Relaxed surfaces of Sr2IrGa3 (P-6m2)

Miller indices refer to the conventional cell with roughly a = 4.3 Å, c = 9.3 Å. A slab's termination, or an adsorbate's site, needn't be the most stable one. Unless it was free, the lattice is the bulk crystal's, which may come from another functional.

A (0001) slab (3 Ga, 1 Ir and 2 Sr atoms), relaxed in RPBE with the first 3 atoms held:
6
Lattice="4.3671 0 0 -2.1835 3.782 0 0 0 22.3886" pbc="T T F"
Sr 0 0 6.689
Ga 2.184 1.261 8.686
Ir 0 2.521 8.686
Sr 0 0 10.962
Ga 2.184 1.261 13.439
Ga 0 2.521 13.414

A (0001) slab (3 Ga, 1 Ir and 2 Sr atoms), relaxed in RPBE with the first 3 atoms held:
6
Lattice="4.3671 0 0 -2.1835 3.782 0 0 0 22.3886" pbc="T T F"
Ga 2.184 1.261 6.481
Ga 0 2.521 6.511
Sr 0 0 8.967
Ga 2.184 1.261 11.19
Ir 0 2.521 11.325
Sr 0 0 13.246

A (0001) slab with C added as an adsorbate (1 C, 9 Ga, 3 Ir and 6 Sr atoms), relaxed in RPBE with the first 9 atoms held:
19
Lattice="0 7.564 0 -6.5506 3.782 0 0 0 22.3886" pbc="T T F"
Ga -2.184 1.261 6.481
Ga -4.367 2.521 6.511
Ga 0 2.521 6.511
Ga -4.367 5.043 6.481
Ga 0 5.043 6.481
Ga -2.184 6.303 6.511
Sr 0 0 8.967
Sr -2.184 3.782 8.967
Sr -4.367 7.564 8.967
Ga -2.184 1.261 11.149
Ga -4.367 5.043 11.149
Ga 0 5.046 11.148
Ir -4.367 2.523 11.389
Ir -2.184 6.305 11.389
Ir 0 2.524 11.625
C 0 2.526 13.429
Sr -2.325 3.866 13.418
Sr 0 7.404 13.42
Sr -4.226 7.648 13.418

A (0001) slab with C added as an adsorbate (1 C, 9 Ga, 3 Ir and 6 Sr atoms), relaxed in RPBE with the first 9 atoms held:
19
Lattice="0 7.564 0 -6.5506 3.782 0 0 0 22.3886" pbc="T T F"
Ga -2.184 1.261 6.481
Ga -4.367 2.521 6.511
Ga 0 2.521 6.511
Ga -4.367 5.043 6.481
Ga 0 5.043 6.481
Ga -2.184 6.303 6.511
Sr 0 0 8.967
Sr -2.184 3.782 8.967
Sr -4.367 7.564 8.967
Ir -0.049 2.549 11.145
Ga -2.171 8.73 11.084
Ga -6.462 8.861 11.084
Ir -4.279 2.48 11.41
Ir -2.104 6.248 11.41
Ga -4.29 4.998 11.48
C -5.939 5.95 12.824
Sr -1.964 3.655 13.308
Sr -4.125 7.63 13.429
Sr -6.487 11.103 13.429
